Relaxed structures: P-3m1 MgAl2C2(0001) on Fm-3m CaSe(100)

9 cells of MgAl2C2(0001) on 5 of CaSe(100), with [1-100] along [001]; the film is strained by +1.5% and −2.3% in the plane and +0.3% along its normal. The learned potential PET-MAD placed the film on the substrate, for up to three pairs of terminations. DFT then relaxed up to 6 Å on each side of the interface, with the rest of the substrate held and the rest of the film rigid, and the same atoms of each slab alone.

The interface (72 Al, 72 C, 35 Ca, 36 Mg and 35 Se atoms), relaxed in r2SCAN+rVV10:
250
Lattice="4.1864 4.1864 0 -12.5591 8.3727 0 0 0 56" pbc="T T F"
Se -2.093 2.092 7.019
Se 2.093 2.092 7.019
Se -6.279 6.279 7.019
Se -2.093 6.279 7.019
Se -6.279 10.465 7.019
Ca 0.001 -0.001 7.131
Ca -4.186 4.185 7.131
Ca 0.001 4.185 7.131
Ca -8.372 8.372 7.131
Ca -4.186 8.372 7.131
Ca -2.093 2.093 9.984
Ca 2.094 2.093 9.984
Se -4.188 4.186 10.026
Se -0.002 4.186 10.026
Se 4.185 4.186 10.026
Ca -6.279 6.279 9.984
Ca -2.093 6.279 9.984
Se -8.374 8.372 10.026
Se -4.188 8.372 10.026
Ca -6.279 10.466 9.984
Ca 0 0 12.963
Se -2.093 2.093 12.963
Se 2.093 2.093 12.963
Ca -4.186 4.186 12.963
Ca 0 4.186 12.963
Se -6.279 6.279 12.963
Se -2.093 6.279 12.963
Ca -8.373 8.373 12.963
Ca -4.186 8.373 12.963
Se -6.279 10.466 12.963
Se 0 0 15.923
Ca -2.093 2.093 15.923
Ca 2.093 2.093 15.923
Se -4.186 4.186 15.923
Se 0 4.186 15.923
Ca -6.279 6.279 15.923
Ca -2.093 6.279 15.923
Se -8.373 8.373 15.923
Se -4.186 8.373 15.923
Ca -6.279 10.466 15.923
Ca 0 0 18.884
Se -2.093 2.093 18.884
Se 2.093 2.093 18.884
Ca -4.186 4.186 18.884
Ca 0 4.186 18.884
Se -6.279 6.279 18.884
Se -2.093 6.279 18.884
Ca -8.373 8.373 18.884
Ca -4.186 8.373 18.884
Se -6.279 10.466 18.884
Ca -2.093 2.081 21.804
Ca 2.079 2.101 21.829
Se -4.193 4.179 21.817
Se -0.012 4.182 21.842
Ca -6.292 6.279 21.802
Ca -2.101 6.273 21.839
Se -8.382 8.375 21.836
Se -4.192 8.362 21.841
Ca -6.273 10.453 21.831
Se -8.37 12.55 21.839
Se -2.146 2.062 24.733
Ca -4.257 4.123 24.69
Se -6.315 6.228 24.73
Ca -0.047 4.076 24.843
Ca 4.066 4.18 24.768
Se -2.115 6.259 24.827
Ca -8.381 8.257 24.754
Ca -4.293 8.321 24.843
Se -10.477 10.44 24.795
Se -6.302 10.455 24.802
Al -1.533 2.209 27.34
Al -6.127 6.803 27.339
Al 1.826 3.052 27.419
Al -5.28 10.161 27.435
C -0.094 3.625 27.565
Al -0.598 5.534 27.643
Al -2.798 7.729 27.623
C -4.709 8.242 27.557
C 3.192 4.505 27.822
Al -3.768 4.56 27.837
Al -11.647 8.241 27.793
Al -8.46 9.241 27.802
C -8.011 7.335 27.855
C -3.342 2.671 28.13
C -5.66 4.987 28.109
C -10.323 9.651 28.281
C -7.053 10.566 28.292
C -2.41 5.922 28.35
Mg 0.477 1.845 29.639
Mg 1.465 5.117 29.566
Mg -7.399 5.609 29.561
Mg -6.492 8.803 29.645
Mg -1.897 4.094 29.681
Mg -4.232 6.438 29.679
Mg -1.01 7.325 29.7
Mg -9.817 7.769 29.687
Mg -8.933 11.073 29.685
C -1.348 2.328 31.173
C 1.9 3.257 31.198
C -0.428 5.575 31.239
C -6.003 6.983 31.172
C -2.756 7.903 31.236
C -5.075 10.231 31.203
C -3.692 4.639 31.265
C -11.599 8.367 31.256
C -8.338 9.291 31.257
Al -3.243 2.762 31.682
Al 0.032 3.714 31.674
Al 3.28 4.635 31.68
Al -5.569 5.089 31.682
Al -2.317 6.014 31.688
Al -7.884 7.423 31.68
Al -4.616 8.364 31.674
Al -10.219 9.732 31.684
Al -6.971 10.671 31.684
Al -1.355 2.325 33.42
Al 1.902 3.255 33.42
Al -3.68 4.651 33.42
Al -0.424 5.581 33.42
Al -6.006 6.976 33.42
Al -2.75 7.906 33.42
Al -11.588 8.372 33.42
Al -8.332 9.302 33.42
Al -5.076 10.232 33.42
C -3.233 2.772 33.887
C 0.023 3.703 33.887
C 3.279 4.633 33.887
C -5.559 5.098 33.887
C -2.303 6.028 33.887
C -7.885 7.424 33.887
C -4.629 8.354 33.887
C -10.211 9.749 33.887
C -6.955 10.68 33.887
Mg 0.501 1.855 35.444
Mg -1.825 4.181 35.444
Mg 1.431 5.111 35.444
Mg -7.407 5.577 35.444
Mg -4.151 6.507 35.444
Mg -0.895 7.437 35.444
Mg -9.733 7.902 35.444
Mg -6.477 8.832 35.444
Mg -8.802 11.158 35.444
C -1.345 2.336 37.002
C 1.911 3.266 37.002
C -3.671 4.662 37.002
C -0.415 5.592 37.002
C -5.997 6.988 37.002
C -2.741 7.918 37.002
C -11.578 8.383 37.002
C -8.322 9.313 37.002
C -5.066 10.244 37.002
Al -3.224 2.783 37.468
Al 0.032 3.713 37.468
Al 3.288 4.643 37.468
Al -5.55 5.109 37.468
Al -2.293 6.039 37.468
Al -7.875 7.434 37.468
Al -4.619 8.365 37.468
Al -10.201 9.76 37.468
Al -6.945 10.69 37.468
Al -1.355 2.325 39.197
Al 1.902 3.255 39.197
Al -3.68 4.651 39.197
Al -0.424 5.581 39.197
Al -6.006 6.976 39.197
Al -2.75 7.906 39.197
Al -11.588 8.372 39.197
Al -8.332 9.302 39.197
Al -5.076 10.232 39.197
C -3.233 2.772 39.664
C 0.023 3.703 39.664
C 3.279 4.633 39.664
C -5.559 5.098 39.664
C -2.303 6.028 39.664
C -7.885 7.424 39.664
C -4.629 8.354 39.664
C -10.211 9.749 39.664
C -6.955 10.68 39.664
Mg 0.501 1.855 41.222
Mg -1.825 4.181 41.222
Mg 1.431 5.111 41.222
Mg -7.407 5.577 41.222
Mg -4.151 6.507 41.222
Mg -0.895 7.437 41.222
Mg -9.733 7.902 41.222
Mg -6.477 8.832 41.222
Mg -8.802 11.158 41.222
C -1.345 2.336 42.78
C 1.911 3.266 42.78
C -3.671 4.662 42.78
C -0.415 5.592 42.78
C -5.997 6.988 42.78
C -2.741 7.918 42.78
C -11.578 8.383 42.78
C -8.322 9.313 42.78
C -5.066 10.244 42.78
Al -3.224 2.783 43.246
Al 0.032 3.713 43.246
Al 3.288 4.643 43.246
Al -5.55 5.109 43.246
Al -2.293 6.039 43.246
Al -7.875 7.434 43.246
Al -4.619 8.365 43.246
Al -10.201 9.76 43.246
Al -6.945 10.69 43.246
Al -1.339 2.341 44.981
Al 1.917 3.271 44.981
Al -3.665 4.667 44.981
Al -0.409 5.597 44.981
Al -5.991 6.992 44.981
Al -2.735 7.923 44.981
Al -11.573 8.388 44.981
Al -8.317 9.318 44.981
Al -5.061 10.248 44.981
C -3.217 2.788 45.442
C 0.039 3.719 45.442
C 3.295 4.649 45.442
C -5.543 5.114 45.442
C -2.287 6.044 45.442
C -7.869 7.44 45.442
C -4.613 8.37 45.442
C -10.194 9.765 45.442
C -6.938 10.696 45.442
Mg 0.563 1.919 47.004
Mg -1.763 4.245 47.004
Mg 1.493 5.175 47.004
Mg -7.345 5.64 47.004
Mg -4.089 6.57 47.004
Mg -0.833 7.501 47.004
Mg -9.671 7.966 47.004
Mg -6.415 8.896 47.004
Mg -8.74 11.222 47.004
C -1.245 2.436 48.59
C 2.011 3.367 48.59
C -3.571 4.762 48.59
C -0.315 5.692 48.59
C -9.153 6.157 48.59
C -5.897 7.088 48.59
C -2.641 8.018 48.59
C -11.479 8.483 48.59
C -8.223 9.414 48.59
Al -0.794 0.561 49.027
Al -3.12 2.887 49.027
Al 0.136 3.817 49.027
Al -5.446 5.213 49.027
Al -2.19 6.143 49.027
Al -7.771 7.539 49.027
Al -4.515 8.469 49.027
Al -10.097 9.864 49.027
Al -6.841 10.795 49.027

The strained slab of P-3m1 MgAl2C2(0001) alone (72 Al, 72 C and 36 Mg atoms), relaxed in r2SCAN+rVV10:
180
Lattice="4.1864 4.1864 0 -12.5591 8.3727 0 0 0 34.56" pbc="T T F"
Al -1.47 2.209 6.594
Al 1.786 3.139 6.595
Al -3.796 4.535 6.594
Al -0.539 5.465 6.594
Al -6.121 6.861 6.594
Al -2.865 7.791 6.594
Al -11.703 8.256 6.594
Al -8.447 9.186 6.594
Al -5.191 10.117 6.595
C -3.344 2.661 7.022
C -0.088 3.591 7.022
C 3.168 4.521 7.022
C -5.67 4.987 7.022
C -2.413 5.917 7.022
C -7.995 7.312 7.022
C -4.739 8.243 7.022
C -10.321 9.638 7.022
C -7.065 10.569 7.022
Mg 0.434 1.786 8.601
Mg -1.892 4.112 8.601
Mg 1.364 5.043 8.601
Mg -7.474 5.508 8.601
Mg -4.218 6.438 8.601
Mg -0.962 7.368 8.601
Mg -9.8 7.833 8.601
Mg -6.543 8.764 8.601
Mg -8.869 11.089 8.601
C -1.366 2.312 10.17
C 1.89 3.242 10.17
C -3.691 4.638 10.17
C -0.435 5.568 10.17
C -6.017 6.963 10.17
C -2.761 7.894 10.17
C -11.599 8.359 10.17
C -8.343 9.289 10.17
C -5.087 10.219 10.17
Al -3.245 2.758 10.631
Al 0.011 3.689 10.631
Al 3.267 4.619 10.631
Al -5.571 5.084 10.631
Al -2.315 6.014 10.631
Al -7.896 7.41 10.631
Al -4.64 8.34 10.631
Al -10.222 9.736 10.631
Al -6.966 10.666 10.631
Al -1.363 2.314 12.367
Al 1.893 3.244 12.367
Al -3.688 4.64 12.367
Al -0.432 5.57 12.367
Al -6.014 6.966 12.367
Al -2.758 7.896 12.367
Al -11.596 8.361 12.367
Al -8.34 9.291 12.367
Al -5.084 10.222 12.367
C -3.242 2.762 12.834
C 0.014 3.692 12.834
C 3.27 4.622 12.834
C -5.567 5.087 12.834
C -2.311 6.018 12.834
C -7.893 7.413 12.834
C -4.637 8.344 12.834
C -10.219 9.739 12.834
C -6.963 10.669 12.834
Mg 0.493 1.845 14.392
Mg -1.833 4.17 14.392
Mg 1.423 5.101 14.392
Mg -7.415 5.566 14.392
Mg -4.159 6.496 14.392
Mg -0.903 7.427 14.392
Mg -9.741 7.892 14.392
Mg -6.485 8.822 14.392
Mg -8.81 11.148 14.392
C -1.353 2.326 15.949
C 1.903 3.256 15.949
C -3.679 4.651 15.949
C -0.423 5.582 15.949
C -6.005 6.977 15.949
C -2.749 7.907 15.949
C -11.587 8.373 15.949
C -8.331 9.303 15.949
C -5.074 10.233 15.949
Al -3.232 2.772 16.416
Al 0.024 3.703 16.416
Al 3.28 4.633 16.416
Al -5.558 5.098 16.416
Al -2.302 6.028 16.416
Al -7.883 7.424 16.416
Al -4.627 8.354 16.416
Al -10.209 9.75 16.416
Al -6.953 10.68 16.416
Al -1.363 2.314 18.144
Al 1.893 3.244 18.144
Al -3.688 4.64 18.144
Al -0.432 5.57 18.144
Al -6.014 6.966 18.144
Al -2.758 7.896 18.144
Al -11.596 8.361 18.144
Al -8.34 9.291 18.144
Al -5.084 10.222 18.144
C -3.242 2.762 18.611
C 0.014 3.692 18.611
C 3.27 4.622 18.611
C -5.567 5.087 18.611
C -2.311 6.018 18.611
C -7.893 7.413 18.611
C -4.637 8.344 18.611
C -10.219 9.739 18.611
C -6.963 10.669 18.611
Mg 0.493 1.845 20.169
Mg -1.833 4.17 20.169
Mg 1.423 5.101 20.169
Mg -7.415 5.566 20.169
Mg -4.159 6.496 20.169
Mg -0.903 7.427 20.169
Mg -9.741 7.892 20.169
Mg -6.485 8.822 20.169
Mg -8.81 11.148 20.169
C -1.353 2.326 21.727
C 1.903 3.256 21.727
C -3.679 4.651 21.727
C -0.423 5.582 21.727
C -6.005 6.977 21.727
C -2.749 7.907 21.727
C -11.587 8.373 21.727
C -8.331 9.303 21.727
C -5.074 10.233 21.727
Al -3.232 2.772 22.193
Al 0.024 3.703 22.193
Al 3.28 4.633 22.193
Al -5.558 5.098 22.193
Al -2.302 6.028 22.193
Al -7.883 7.424 22.193
Al -4.627 8.354 22.193
Al -10.209 9.75 22.193
Al -6.953 10.68 22.193
Al -1.348 2.33 23.928
Al 1.908 3.26 23.928
Al -3.673 4.656 23.928
Al -0.417 5.586 23.928
Al -5.999 6.982 23.928
Al -2.743 7.912 23.928
Al -11.581 8.377 23.928
Al -8.325 9.307 23.928
Al -5.069 10.238 23.928
C -3.225 2.778 24.389
C 0.031 3.708 24.389
C 3.287 4.638 24.389
C -5.551 5.103 24.389
C -2.295 6.034 24.389
C -7.877 7.429 24.389
C -4.621 8.36 24.389
C -10.203 9.755 24.389
C -6.947 10.685 24.389
Mg 0.554 1.908 25.952
Mg -1.771 4.234 25.952
Mg 1.485 5.164 25.952
Mg -7.353 5.63 25.952
Mg -4.097 6.56 25.952
Mg -0.841 7.49 25.952
Mg -9.679 7.955 25.952
Mg -6.423 8.886 25.952
Mg -8.748 11.211 25.952
C -1.254 2.426 27.537
C 2.002 3.356 27.537
C -3.579 4.752 27.537
C -0.323 5.682 27.537
C -9.161 6.147 27.537
C -5.905 7.077 27.537
C -2.649 8.008 27.537
C -11.487 8.473 27.537
C -8.231 9.403 27.537
Al -0.802 0.551 27.974
Al -3.128 2.877 27.974
Al 0.128 3.807 27.974
Al -5.454 5.202 27.974
Al -2.198 6.133 27.974
Al -7.779 7.528 27.974
Al -4.523 8.458 27.974
Al -10.105 9.854 27.974
Al -6.849 10.784 27.974
